Relaxed crystal structures

LaTi4N6 (Cmcm), relaxed in r2SCAN:
{"group": "Cmcm", "cell": {"a": 3.066, "b": 10.045, "c": 15.678}, "sites": [["La", "4c", 0, 0.1533, 0.25], ["Ti", "8f", 0, 0.1046, 0.6305], ["Ti", "8f", 0, 0.3702, 0.5468], ["N", "4a", 0, 0, 0], ["N", "4c", 0, 0.846, 0.25], ["N", "8f", 0, 0.2679, 0.0833], ["N", "8f", 0, 0.4676, 0.6493]]}
